Relaxed surfaces of CdTi3N2 (P63/mmc)

Miller indices refer to the conventional cell with roughly a = 3.1 Å, c = 19.0 Å. A slab's termination, or an adsorbate's site, needn't be the most stable one. Unless it was free, the lattice is the bulk crystal's, which may come from another functional.

A (20-23) slab (16 Cd, 32 N and 48 Ti atoms), relaxed in r2SCAN with the first 46 atoms held:
96
Lattice="3.0618 0 0 1.5309 38.3559 0 0 0 28.2446" pbc="T T F"
Ti 1.531 10.463 11.742
Cd 3.062 32.118 11.816
N 1.531 28.569 11.967
Ti 3.062 8.077 12.14
N 3.062 16.397 12.097
N 1.531 38.112 12.183
N 3.062 25.94 12.313
Ti 1.531 5.691 12.538
Cd 1.531 22.391 12.464
Ti 1.531 15.234 12.754
Ti 3.062 19.822 12.823
Ti 3.062 36.706 12.789
Ti 3.062 29.366 13.039
Cd 3.062 12.665 13.113
N 1.531 9.116 13.264
Ti 1.531 26.98 13.437
N 1.531 35.3 13.394
N 1.531 18.659 13.48
N 3.062 6.487 13.61
Cd 1.531 2.939 13.761
Ti 3.062 24.594 13.835
Ti 3.062 0.37 14.12
Ti 3.062 17.253 14.086
Ti 3.062 34.137 14.051
Ti 3.062 9.913 14.336
Cd 1.531 31.568 14.41
N 3.062 28.019 14.561
Ti 1.531 7.527 14.734
N 1.531 15.847 14.691
N 3.062 37.562 14.777
N 1.531 25.39 14.907
Ti 3.062 5.141 15.132
Cd 3.062 21.842 15.058
Ti 3.062 14.684 15.348
Ti 1.531 19.273 15.417
Ti 1.531 36.156 15.383
Ti 1.531 28.816 15.633
Cd 1.531 12.115 15.707
N 3.062 8.566 15.858
Ti 3.062 26.43 16.031
N 3.062 34.75 15.988
N 3.062 18.11 16.074
N 1.531 5.937 16.204
Cd 3.062 2.389 16.355
Ti 1.531 24.044 16.429
Ti 1.531 33.587 16.645
Ti 1.531 6.788 7.688
N 3.062 7.779 8.445
Cd 1.531 3.904 8.455
Ti 3.062 25.666 8.965
Ti 3.062 1.414 9.13
N 1.531 0.182 9.527
Ti 1.531 8.583 9.697
Cd 3.062 22.785 9.738
N 1.531 26.656 9.725
Ti 3.062 6.186 9.91
Ti 1.531 37.286 10.317
Ti 1.531 20.295 10.413
N 3.062 9.728 10.681
N 3.062 19.068 10.811
N 3.062 35.822 10.776
N 1.531 7.055 11.048
Ti 3.062 27.47 10.975
Cd 3.062 3.516 11.19
Ti 1.531 25.066 11.194
Ti 1.531 34.721 11.44
Ti 1.531 0.963 11.534
Ti 1.531 17.814 11.616
Ti 1.531 16.688 16.649
Ti 3.062 38.148 16.727
Ti 1.531 9.402 16.949
Cd 3.062 31.012 16.979
N 1.531 27.456 17.123
Ti 3.062 7.041 17.216
N 3.062 15.316 17.259
N 1.531 37.054 17.397
N 3.062 24.833 17.469
Cd 1.531 21.179 17.643
Ti 1.531 14.094 17.931
Ti 3.062 35.595 17.862
Ti 3.062 18.658 18.027
Cd 3.062 11.575 18.248
Ti 3.062 28.335 18.258
N 1.531 7.872 18.461
Ti 1.531 25.938 18.48
N 1.531 17.563 18.691
N 1.531 34.344 18.655
Ti 3.062 33.11 19.049
Ti 3.062 16.111 19.139
Ti 3.062 8.832 19.318
N 3.062 26.744 19.727
Cd 1.531 30.617 19.709
N 1.531 14.858 19.942
Ti 3.062 13.638 20.331
Ti 1.531 27.739 20.484
Cd 1.531 11.013 20.868

A (20-21) slab (16 Cd, 32 N and 48 Ti atoms), relaxed in r2SCAN with the first 50 atoms held:
96
Lattice="3.0618 0 0 1.5309 37.6155 0 0 0 28.855" pbc="T T F"
N 1.531 19.65 11.785
Ti 3.062 8.983 11.917
N 3.062 35.932 12.049
Cd 3.062 13.662 12.248
Ti 1.531 1.81 12.296
N 1.531 26.513 12.27
Ti 1.531 30.006 12.517
Ti 1.531 6.675 12.64
Ti 3.062 18.34 12.578
N 1.531 10.168 12.887
Cd 3.062 23.019 12.909
Ti 1.531 34.871 12.86
N 3.062 0.749 13.107
Ti 3.062 27.698 13.239
N 1.531 17.031 13.372
N 3.062 7.612 13.592
Ti 1.531 20.524 13.619
Cd 3.062 32.376 13.57
Ti 3.062 11.105 13.839
Ti 3.062 37.055 13.901
Ti 1.531 25.389 13.962
Cd 1.531 4.118 14.231
Ti 3.062 15.97 14.183
N 1.531 28.882 14.209
N 3.062 19.463 14.43
Ti 1.531 8.796 14.562
N 1.531 35.745 14.694
Ti 3.062 1.623 14.941
Cd 1.531 13.475 14.893
N 3.062 26.326 14.915
Ti 1.531 18.154 15.223
Ti 3.062 29.819 15.162
Ti 3.062 6.488 15.285
N 3.062 9.981 15.532
Ti 3.062 34.684 15.505
Cd 1.531 22.832 15.554
N 1.531 0.562 15.752
Ti 1.531 27.511 15.884
N 3.062 16.844 16.017
N 1.531 7.425 16.237
Cd 1.531 32.189 16.215
Ti 3.062 20.337 16.264
Ti 1.531 10.918 16.484
Ti 1.531 36.868 16.546
Ti 3.062 25.202 16.607
Ti 1.531 15.783 16.828
Cd 3.062 3.931 16.876
N 3.062 28.695 16.854
N 1.531 19.276 17.075
Ti 3.062 8.61 17.207
Ti 1.531 7.077 7.683
Cd 3.062 23.403 7.651
N 3.062 8.164 8.294
Ti 1.531 20.863 8.53
Cd 1.531 4.33 8.848
Ti 1.531 25.788 8.882
N 3.062 19.704 9.086
Ti 1.531 9.133 9.424
N 3.062 26.858 9.6
Ti 3.062 1.952 9.848
Ti 3.062 6.791 9.969
Ti 1.531 18.568 10.054
N 3.062 10.402 10.24
Cd 1.531 23.207 10.312
N 1.531 0.788 10.408
N 3.062 17.188 10.706
Ti 1.531 27.846 10.72
N 1.531 7.815 10.975
Ti 3.062 20.754 10.962
Ti 1.531 11.272 11.195
Ti 3.062 25.541 11.299
Ti 1.531 37.269 11.377
Ti 1.531 16.191 11.53
Cd 3.062 4.315 11.612
N 3.062 29.122 11.562
N 3.062 35.583 17.316
Cd 3.062 13.294 17.47
Ti 1.531 1.41 17.603
N 1.531 26.087 17.562
Ti 3.062 17.94 17.744
Ti 1.531 29.668 17.825
Ti 1.531 34.467 18.149
N 1.531 9.642 18.257
N 3.062 0.411 18.417
Ti 3.062 27.363 18.404
N 1.531 16.8 18.718
Cd 3.062 32.009 18.805
Ti 3.062 10.742 18.938
Ti 3.062 36.646 19.064
Ti 3.062 15.64 19.267
N 1.531 28.352 19.524
N 1.531 35.509 20.03
Cd 1.531 13.121 20.152
Ti 3.062 29.424 20.24
Ti 3.062 34.351 20.583
Cd 1.531 31.811 21.463

A (10-13) slab (10 Cd, 20 N and 30 Ti atoms), relaxed in r2SCAN with the first 31 atoms held:
60
Lattice="3.0618 0 0 1.5309 20.3777 0 0 0 29.4776" pbc="T T F"
Cd 1.531 11.919 11.687
Ti 3.062 14.51 11.826
Ti 1.531 4.148 12.232
Ti 3.062 6.566 12.298
Ti 1.531 8.984 12.363
Ti 1.531 19 12.77
Cd 1.531 1.213 12.908
N 3.062 17.733 13.192
N 3.062 4.725 13.437
Ti 1.531 16.237 13.518
N 1.531 7.372 13.599
N 3.062 14.741 13.844
Cd 3.062 10.884 14.128
Ti 1.531 13.474 14.267
Ti 3.062 3.113 14.674
Ti 1.531 5.531 14.739
Ti 3.062 7.949 14.804
Ti 3.062 17.965 15.211
Cd 3.062 0.178 15.349
N 1.531 16.698 15.634
N 1.531 3.69 15.878
N 3.062 6.337 16.041
Ti 3.062 15.202 15.959
N 1.531 13.706 16.285
Cd 1.531 9.849 16.57
Ti 3.062 12.439 16.708
Ti 1.531 2.078 17.115
Ti 3.062 4.496 17.18
Ti 1.531 6.914 17.245
Ti 1.531 16.93 17.652
Cd 3.062 19.52 17.79
Ti 1.531 6.125 7.678
Cd 1.531 3.202 8.176
N 3.062 6.957 8.614
Ti 3.062 5.12 9.773
Ti 1.531 7.519 9.988
Cd 3.062 2.117 10.473
Ti 3.062 19.894 10.469
N 1.531 18.619 10.648
N 1.531 5.779 11.038
N 3.062 8.4 11.195
Ti 3.062 17.239 11.195
N 1.531 15.719 11.376
N 3.062 15.652 18.052
N 3.062 2.662 18.286
N 1.531 5.295 18.449
Ti 1.531 14.156 18.362
N 3.062 12.695 18.705
Cd 3.062 8.799 18.99
Ti 1.531 11.374 19.13
Ti 1.531 3.543 19.493
Ti 3.062 5.935 19.73
Ti 3.062 15.851 20.025
N 1.531 14.667 20.524
Ti 3.062 13.141 20.703
N 3.062 4.095 20.872
N 1.531 11.762 21.247
Ti 3.062 10.48 21.41
Cd 1.531 7.905 21.585
Ti 1.531 4.927 21.805
